Relaxed structures from a DFT study of aniline adsorbed on Mo(110), with half a layer of O in threefold hollows (2×1)

They can include metastable forms and reference structures, such as a clean host or a free molecule. Learned potentials proposed many of the starting structures, and made any amorphous part.

A slab (C6H7Mo64NO8), relaxed in r2SCAN+rVV10 with the first 32 atoms held:
86
Lattice="10.8912 0 0 -3.6304 10.2683 0 0 0 29" pbc="T T F"
Mo 0.908 1.284 5
Mo 3.63 1.284 5
Mo 6.353 1.284 5
Mo 9.076 1.284 5
Mo 0 3.851 5
Mo 2.723 3.851 5
Mo 5.446 3.851 5
Mo 8.168 3.851 5
Mo -0.908 6.418 5
Mo 1.815 6.418 5
Mo 4.538 6.418 5
Mo 7.261 6.418 5
Mo -1.815 8.985 5
Mo 0.908 8.985 5
Mo 3.63 8.985 5
Mo 6.353 8.985 5
Mo 0 0 7.223
Mo 2.723 0 7.223
Mo 5.446 0 7.223
Mo 8.168 0 7.223
Mo -0.908 2.567 7.223
Mo 1.815 2.567 7.223
Mo 4.538 2.567 7.223
Mo 7.261 2.567 7.223
Mo -1.815 5.134 7.223
Mo 0.908 5.134 7.223
Mo 3.63 5.134 7.223
Mo 6.353 5.134 7.223
Mo -2.723 7.701 7.223
Mo 0 7.701 7.223
Mo 2.723 7.701 7.223
Mo 5.446 7.701 7.223
Mo 3.614 1.295 9.431
Mo 9.06 1.311 9.417
Mo 2.706 3.858 9.426
Mo 8.147 3.873 9.428
Mo 1.802 6.441 9.443
Mo 7.236 6.431 9.425
Mo 6.336 9.001 9.42
Mo 0.902 1.29 9.482
Mo 6.345 1.294 9.481
Mo -0.003 3.86 9.479
Mo 5.434 3.858 9.487
Mo -0.914 6.426 9.482
Mo 4.519 6.439 9.49
Mo -1.818 8.992 9.477
Mo 0.909 8.99 9.451
Mo 3.629 8.999 9.487
Mo 5.333 0.07 11.637
Mo 10.782 0.087 11.617
Mo 4.43 2.636 11.64
Mo 9.875 2.648 11.621
Mo 3.51 5.205 11.616
Mo 8.95 5.218 11.628
Mo 8.031 7.773 11.619
Mo 1.838 2.529 11.699
Mo 7.279 2.557 11.683
Mo 0.904 5.082 11.673
Mo 6.352 5.109 11.702
Mo -0.011 7.66 11.681
Mo 5.449 7.674 11.684
Mo -0.893 10.232 11.697
Mo 4.562 10.245 11.662
Mo 2.569 7.707 11.791
O 1.303 0.906 12.813
O 6.789 0.943 12.786
O 0.394 3.464 12.814
O 5.831 3.476 12.821
O -0.502 6.026 12.821
O 4.918 6.046 12.834
O -1.448 8.602 12.791
O 4.133 8.682 12.846
N 2.244 7.333 14.126
H 1.882 6.404 14.318
H 3.222 7.371 14.407
H 2.98 9.833 14.643
C 1.452 8.333 14.789
C 1.962 9.621 14.935
H -0.238 7.038 15.078
C 0.158 8.038 15.203
C 4.776 0.361 15.433
H 5.172 1.367 15.512
C -0.641 9.051 15.719
C 3.468 0.082 15.816
H -1.657 8.822 16.015
H 2.827 0.872 16.188

A slab (C6H7Mo64NO8), relaxed in r2SCAN+rVV10 with the first 32 atoms held:
86
Lattice="10.8912 0 0 -3.6304 10.2683 0 0 0 29" pbc="T T F"
Mo 0.908 1.284 5
Mo 3.63 1.284 5
Mo 6.353 1.284 5
Mo 9.076 1.284 5
Mo 0 3.851 5
Mo 2.723 3.851 5
Mo 5.446 3.851 5
Mo 8.168 3.851 5
Mo -0.908 6.418 5
Mo 1.815 6.418 5
Mo 4.538 6.418 5
Mo 7.261 6.418 5
Mo -1.815 8.985 5
Mo 0.908 8.985 5
Mo 3.63 8.985 5
Mo 6.353 8.985 5
Mo 0 0 7.223
Mo 2.723 0 7.223
Mo 5.446 0 7.223
Mo 8.168 0 7.223
Mo -0.908 2.567 7.223
Mo 1.815 2.567 7.223
Mo 4.538 2.567 7.223
Mo 7.261 2.567 7.223
Mo -1.815 5.134 7.223
Mo 0.908 5.134 7.223
Mo 3.63 5.134 7.223
Mo 6.353 5.134 7.223
Mo -2.723 7.701 7.223
Mo 0 7.701 7.223
Mo 2.723 7.701 7.223
Mo 5.446 7.701 7.223
Mo 3.612 1.294 9.427
Mo 9.056 1.305 9.433
Mo 2.712 3.871 9.44
Mo 8.146 3.862 9.425
Mo 1.816 6.424 9.444
Mo 7.244 6.434 9.421
Mo 0.892 8.999 9.43
Mo 6.336 9.01 9.42
Mo 0.903 1.292 9.481
Mo 6.344 1.291 9.488
Mo -0.007 3.857 9.481
Mo 5.427 3.871 9.49
Mo -0.912 6.426 9.474
Mo 4.533 6.432 9.486
Mo -1.823 8.993 9.481
Mo 3.622 8.996 9.483
Mo 5.333 0.078 11.636
Mo 10.782 0.078 11.626
Mo 4.414 2.644 11.624
Mo 9.864 2.654 11.638
Mo 0.885 5.096 11.649
Mo 8.942 5.203 11.622
Mo 2.608 7.77 11.642
Mo 8.058 7.788 11.619
Mo 1.818 2.522 11.684
Mo 7.265 2.538 11.703
Mo 6.364 5.099 11.677
Mo 0.007 7.669 11.68
Mo 5.467 7.673 11.666
Mo -0.887 10.232 11.699
Mo 4.554 10.246 11.692
Mo 3.486 5.163 11.778
O 1.299 0.899 12.816
O 6.74 0.906 12.821
O 0.425 3.481 12.83
O 5.828 3.478 12.833
O -0.525 6.029 12.798
O 5.045 6.092 12.829
O -1.413 8.605 12.816
O 4.052 8.624 12.792
N 2.962 5.041 14.116
H 2.113 4.502 14.276
H 3.756 4.488 14.431
H 0.834 6.632 14.397
C 2.928 6.312 14.787
C 1.752 7.062 14.778
C 1.747 8.343 15.326
H 0.827 8.916 15.313
H 4.986 6.233 15.389
C 4.077 6.821 15.38
C 4.06 8.1 15.919
C 2.904 8.873 15.879
H 2.905 9.877 16.282
H 4.964 8.5 16.361

A slab (C6H7Mo64NO8), relaxed in r2SCAN+rVV10 with the first 32 atoms held:
86
Lattice="10.8912 0 0 -3.6304 10.2683 0 0 0 29" pbc="T T F"
Mo 0.908 1.284 5
Mo 3.63 1.284 5
Mo 6.353 1.284 5
Mo 9.076 1.284 5
Mo 0 3.851 5
Mo 2.723 3.851 5
Mo 5.446 3.851 5
Mo 8.168 3.851 5
Mo -0.908 6.418 5
Mo 1.815 6.418 5
Mo 4.538 6.418 5
Mo 7.261 6.418 5
Mo -1.815 8.985 5
Mo 0.908 8.985 5
Mo 3.63 8.985 5
Mo 6.353 8.985 5
Mo 0 0 7.223
Mo 2.723 0 7.223
Mo 5.446 0 7.223
Mo 8.168 0 7.223
Mo -0.908 2.567 7.223
Mo 1.815 2.567 7.223
Mo 4.538 2.567 7.223
Mo 7.261 2.567 7.223
Mo -1.815 5.134 7.223
Mo 0.908 5.134 7.223
Mo 3.63 5.134 7.223
Mo 6.353 5.134 7.223
Mo -2.723 7.701 7.223
Mo 0 7.701 7.223
Mo 2.723 7.701 7.223
Mo 5.446 7.701 7.223
Mo 3.613 1.29 9.425
Mo 9.054 1.306 9.427
Mo 2.709 3.873 9.443
Mo 8.143 3.865 9.425
Mo 7.243 6.434 9.421
Mo 0.891 8.996 9.431
Mo 6.337 9.012 9.417
Mo 0.905 1.292 9.479
Mo 6.342 1.291 9.486
Mo -0.007 3.859 9.482
Mo 5.426 3.872 9.491
Mo -0.91 6.424 9.478
Mo 1.816 6.422 9.451
Mo 4.536 6.432 9.488
Mo -1.821 8.99 9.482
Mo 3.622 8.995 9.482
Mo 5.336 0.069 11.637
Mo 10.782 0.08 11.621
Mo 4.419 2.636 11.616
Mo 9.856 2.649 11.626
Mo 8.937 5.206 11.62
Mo 2.608 7.768 11.639
Mo 8.058 7.788 11.617
Mo 1.812 2.513 11.672
Mo 7.259 2.541 11.702
Mo 0.896 5.09 11.681
Mo 6.357 5.107 11.686
Mo 0.014 7.664 11.697
Mo 5.469 7.678 11.664
Mo -0.885 10.229 11.698
Mo 4.556 10.257 11.683
Mo 3.477 5.136 11.788
O 1.302 0.896 12.815
O 6.738 0.908 12.82
O 0.401 3.454 12.817
O 5.825 3.478 12.835
O -0.536 6.034 12.792
O 5.038 6.117 12.848
O -1.421 8.606 12.814
O 4.067 8.646 12.789
N 3.168 4.752 14.128
H 2.894 3.796 14.332
H 4.139 4.885 14.403
H 3.648 7.33 14.536
C 2.288 5.685 14.775
C 2.66 7.026 14.851
H 0.756 4.232 15.173
C 1.046 5.273 15.243
C 1.754 7.963 15.334
H 2.044 9.007 15.367
C 0.158 6.217 15.745
C 0.495 7.563 15.771
H -0.818 5.894 16.087
H -0.219 8.295 16.128

A slab (C6H7Mo64NO8), relaxed in r2SCAN+rVV10 with the first 32 atoms held:
86
Lattice="10.8912 0 0 -3.6304 10.2683 0 0 0 29" pbc="T T F"
Mo 0.908 1.284 5
Mo 3.63 1.284 5
Mo 6.353 1.284 5
Mo 9.076 1.284 5
Mo 0 3.851 5
Mo 2.723 3.851 5
Mo 5.446 3.851 5
Mo 8.168 3.851 5
Mo -0.908 6.418 5
Mo 1.815 6.418 5
Mo 4.538 6.418 5
Mo 7.261 6.418 5
Mo -1.815 8.985 5
Mo 0.908 8.985 5
Mo 3.63 8.985 5
Mo 6.353 8.985 5
Mo 0 0 7.223
Mo 2.723 0 7.223
Mo 5.446 0 7.223
Mo 8.168 0 7.223
Mo -0.908 2.567 7.223
Mo 1.815 2.567 7.223
Mo 4.538 2.567 7.223
Mo 7.261 2.567 7.223
Mo -1.815 5.134 7.223
Mo 0.908 5.134 7.223
Mo 3.63 5.134 7.223
Mo 6.353 5.134 7.223
Mo -2.723 7.701 7.223
Mo 0 7.701 7.223
Mo 2.723 7.701 7.223
Mo 5.446 7.701 7.223
Mo 3.615 1.297 9.432
Mo 9.056 1.299 9.431
Mo 2.715 3.869 9.442
Mo 8.149 3.864 9.427
Mo 1.813 6.425 9.437
Mo 7.243 6.436 9.423
Mo 0.886 9.001 9.423
Mo 6.336 9.01 9.424
Mo 0.905 1.292 9.48
Mo 6.342 1.293 9.489
Mo -0.005 3.856 9.48
Mo 5.423 3.872 9.498
Mo -0.915 6.427 9.477
Mo 4.537 6.43 9.486
Mo -1.82 8.993 9.483
Mo 3.625 8.998 9.477
Mo 5.334 0.074 11.638
Mo 10.772 0.075 11.628
Mo 9.862 2.643 11.635
Mo 8.951 5.22 11.624
Mo 2.613 7.794 11.6
Mo 8.066 7.782 11.625
Mo 1.809 2.526 11.671
Mo 7.279 2.53 11.692
Mo 4.413 2.642 11.653
Mo 0.89 5.098 11.651
Mo 6.366 5.11 11.681
Mo 0.019 7.669 11.692
Mo 5.463 7.674 11.678
Mo -0.892 10.231 11.691
Mo 4.549 10.235 11.701
Mo 3.493 5.176 11.765
O 1.301 0.895 12.811
O 6.74 0.908 12.823
O 0.406 3.479 12.821
O 5.877 3.482 12.802
O -0.496 6.036 12.814
O 5.027 6.091 12.846
O -1.415 8.608 12.817
O 4.025 8.595 12.816
N 2.843 5.124 14.095
H 1.847 4.991 14.258
H 2.179 2.556 14.357
H 3.108 6.054 14.407
C 3.17 2.792 14.728
C 3.611 4.115 14.768
H 3.626 0.756 15.204
C 3.976 1.782 15.245
C 4.822 4.434 15.367
H 5.162 5.462 15.383
C 5.206 2.091 15.812
C 5.613 3.417 15.888
H 5.843 1.303 16.193
H 6.567 3.667 16.336

A slab (C6H7Mo64NO8), relaxed in r2SCAN+rVV10 with the first 32 atoms held:
86
Lattice="10.8912 0 0 -3.6304 10.2683 0 0 0 29" pbc="T T F"
Mo 0.908 1.284 5
Mo 3.63 1.284 5
Mo 6.353 1.284 5
Mo 9.076 1.284 5
Mo 0 3.851 5
Mo 2.723 3.851 5
Mo 5.446 3.851 5
Mo 8.168 3.851 5
Mo -0.908 6.418 5
Mo 1.815 6.418 5
Mo 4.538 6.418 5
Mo 7.261 6.418 5
Mo -1.815 8.985 5
Mo 0.908 8.985 5
Mo 3.63 8.985 5
Mo 6.353 8.985 5
Mo 0 0 7.223
Mo 2.723 0 7.223
Mo 5.446 0 7.223
Mo 8.168 0 7.223
Mo -0.908 2.567 7.223
Mo 1.815 2.567 7.223
Mo 4.538 2.567 7.223
Mo 7.261 2.567 7.223
Mo -1.815 5.134 7.223
Mo 0.908 5.134 7.223
Mo 3.63 5.134 7.223
Mo 6.353 5.134 7.223
Mo -2.723 7.701 7.223
Mo 0 7.701 7.223
Mo 2.723 7.701 7.223
Mo 5.446 7.701 7.223
Mo 3.605 1.295 9.442
Mo 9.061 1.298 9.429
Mo 2.702 3.866 9.426
Mo 8.152 3.866 9.43
Mo 1.799 6.435 9.437
Mo 7.236 6.421 9.417
Mo 0.881 9.001 9.438
Mo 6.334 8.999 9.423
Mo 0.912 1.283 9.493
Mo 6.352 1.292 9.482
Mo -0.003 3.859 9.484
Mo 5.438 3.857 9.48
Mo -0.908 6.423 9.48
Mo 4.529 6.428 9.486
Mo -1.824 8.99 9.473
Mo 3.622 8.993 9.49
Mo 5.367 0.081 11.602
Mo 10.799 0.091 11.629
Mo 9.882 2.648 11.629
Mo 4.433 2.684 11.616
Mo 3.526 5.211 11.635
Mo 8.963 5.212 11.628
Mo 8.046 7.769 11.594
Mo 1.836 2.541 11.701
Mo 7.286 2.538 11.701
Mo 0.928 5.106 11.698
Mo 6.372 5.103 11.698
Mo 0.006 7.669 11.688
Mo 5.47 7.666 11.688
Mo 2.621 7.78 11.655
Mo 4.577 10.244 11.697
Mo 2.798 -0.001 11.803
O 1.285 0.93 12.85
O 6.756 0.91 12.824
O 0.404 3.486 12.819
O 5.855 3.471 12.827
O -0.507 6.046 12.806
O 4.937 6.047 12.823
O -1.476 8.563 12.787
O 4.077 8.624 12.821
N 3.637 0.081 14.205
H 4.33 0.811 14.342
H 2.485 9.415 14.361
H 2.733 0.416 14.528
C 1.736 8.728 14.734
C 0.399 9.123 14.814
H 3.155 7.169 15.105
C 2.115 7.465 15.182
C -0.544 8.272 15.38
H -1.582 8.577 15.431
C 1.167 6.602 15.719
C -0.155 7.017 15.829
H 1.455 5.612 16.05
H -0.899 6.351 16.247

A slab (C6H7Mo64NO8), relaxed in rev-vdW-DF2 with the first 32 atoms held:
86
Lattice="10.9054 0 0 -3.6351 10.2817 0 0 0 29.0377" pbc="T T F"
Mo 0.909 1.286 5.007
Mo 3.635 1.286 5.007
Mo 6.361 1.286 5.007
Mo 9.088 1.286 5.007
Mo 0 3.856 5.007
Mo 2.727 3.856 5.007
Mo 5.453 3.856 5.007
Mo 8.179 3.856 5.007
Mo -0.909 6.426 5.007
Mo 1.817 6.426 5.007
Mo 4.544 6.426 5.007
Mo 7.27 6.426 5.007
Mo -1.817 8.997 5.007
Mo 0.909 8.997 5.007
Mo 3.635 8.997 5.007
Mo 6.361 8.997 5.007
Mo 0 0 7.232
Mo 2.727 0 7.232
Mo 5.453 0 7.232
Mo 8.179 0 7.232
Mo -0.909 2.57 7.232
Mo 1.817 2.57 7.232
Mo 4.544 2.57 7.232
Mo 7.27 2.57 7.232
Mo -1.817 5.141 7.232
Mo 0.909 5.141 7.232
Mo 3.635 5.141 7.232
Mo 6.361 5.141 7.232
Mo -2.727 7.711 7.232
Mo 0 7.711 7.232
Mo 2.727 7.711 7.232
Mo 5.453 7.711 7.232
Mo 3.615 1.295 9.437
Mo 9.065 1.306 9.445
Mo 8.155 3.866 9.436
Mo 7.252 6.444 9.432
Mo 0.892 9.011 9.442
Mo 6.342 9.024 9.43
Mo 0.903 1.294 9.493
Mo 6.35 1.293 9.5
Mo -0.009 3.861 9.492
Mo 2.714 3.879 9.453
Mo 5.434 3.875 9.5
Mo -0.915 6.434 9.486
Mo 1.817 6.432 9.454
Mo 4.538 6.439 9.497
Mo -1.826 9.004 9.493
Mo 3.625 9.008 9.496
Mo 10.791 0.085 11.643
Mo 4.418 2.651 11.635
Mo 8.951 5.216 11.638
Mo 8.066 7.807 11.633
Mo 5.337 0.083 11.651
Mo 1.812 2.532 11.693
Mo 7.266 2.547 11.714
Mo 9.873 2.666 11.653
Mo 0.879 5.108 11.663
Mo 6.362 5.113 11.684
Mo 0.003 7.685 11.692
Mo 5.465 7.693 11.674
Mo 2.611 7.78 11.657
Mo -0.897 10.252 11.709
Mo 4.55 10.266 11.706
Mo 3.482 5.174 11.802
O 1.305 0.904 12.841
O 6.752 0.911 12.846
O -0.527 6.043 12.822
O 5.058 6.113 12.849
O -1.412 8.62 12.839
O 4.051 8.635 12.819
O 0.429 3.489 12.857
O 5.839 3.486 12.857
N 3.046 4.96 14.143
H 2.218 4.372 14.299
H 3.878 4.432 14.432
H 0.83 6.425 14.496
C 2.956 6.213 14.854
C 1.733 6.893 14.891
H 5.04 6.242 15.415
C 4.09 6.777 15.439
C 1.662 8.16 15.476
H 0.703 8.681 15.495
C 4.008 8.044 16.015
C 2.802 8.747 16.022
H 4.903 8.49 16.452
H 2.751 9.745 16.457

A slab (C6H7Mo64NO8), relaxed in vdW-DF2 with the first 32 atoms held:
86
Lattice="11.1831 0 0 -3.7277 10.5435 0 0 0 29.7772" pbc="T T F"
Mo 0.932 1.318 5.134
Mo 3.727 1.318 5.134
Mo 6.523 1.318 5.134
Mo 9.319 1.318 5.134
Mo 0 3.954 5.134
Mo 2.796 3.954 5.134
Mo 5.592 3.954 5.134
Mo 8.387 3.954 5.134
Mo -0.932 6.59 5.134
Mo 1.864 6.59 5.134
Mo 4.66 6.59 5.134
Mo 7.456 6.59 5.134
Mo -1.864 9.226 5.134
Mo 0.932 9.226 5.134
Mo 3.727 9.226 5.134
Mo 6.523 9.226 5.134
Mo 0 0 7.417
Mo 2.796 0 7.417
Mo 5.592 0 7.417
Mo 8.387 0 7.417
Mo -0.932 2.636 7.417
Mo 1.864 2.636 7.417
Mo 4.66 2.636 7.417
Mo 7.456 2.636 7.417
Mo -1.864 5.272 7.417
Mo 0.932 5.272 7.417
Mo 3.727 5.272 7.417
Mo 6.523 5.272 7.417
Mo -2.796 7.907 7.417
Mo 0 7.907 7.417
Mo 2.796 7.907 7.417
Mo 5.592 7.907 7.417
Mo 0.932 1.328 9.735
Mo 3.708 1.327 9.678
Mo 6.515 1.325 9.744
Mo 9.295 1.341 9.682
Mo -0.005 3.961 9.737
Mo 2.782 3.981 9.697
Mo 5.576 3.976 9.745
Mo 8.361 3.968 9.677
Mo -0.934 6.596 9.732
Mo 1.866 6.595 9.699
Mo 4.66 6.601 9.745
Mo 7.438 6.609 9.673
Mo -1.868 9.232 9.737
Mo 0.912 9.241 9.68
Mo 3.723 9.238 9.735
Mo 6.505 9.256 9.669
Mo 11.05 0.083 11.938
Mo 4.516 2.714 11.927
Mo 10.102 2.725 11.943
Mo 9.164 5.349 11.937
Mo 2.663 7.987 11.936
Mo 8.261 8.003 11.93
Mo 5.462 0.073 11.954
Mo 1.869 2.574 11.99
Mo 7.466 2.6 12.016
Mo 0.932 5.218 11.989
Mo 6.542 5.237 11.996
Mo 0.029 7.862 12.007
Mo 5.627 7.877 11.978
Mo -0.898 10.497 12.013
Mo 4.688 10.518 12.005
Mo 3.545 5.279 12.117
O 1.335 0.91 13.137
O 6.916 0.922 13.144
O 0.411 3.542 13.143
O -0.541 6.187 13.117
O -1.452 8.827 13.135
O 4.159 8.849 13.114
O 5.986 3.562 13.152
O 5.183 6.273 13.165
N 3.281 4.906 14.568
H 2.964 3.958 14.765
H 4.269 4.972 14.814
H 3.984 7.419 15.215
C 2.476 5.877 15.3
H 0.785 4.552 15.505
C 2.979 7.167 15.523
C 1.175 5.544 15.697
C 2.159 8.132 16.118
C 0.368 6.516 16.297
H 2.547 9.131 16.271
C 0.85 7.812 16.5
H -0.644 6.26 16.584
H 0.215 8.566 16.947
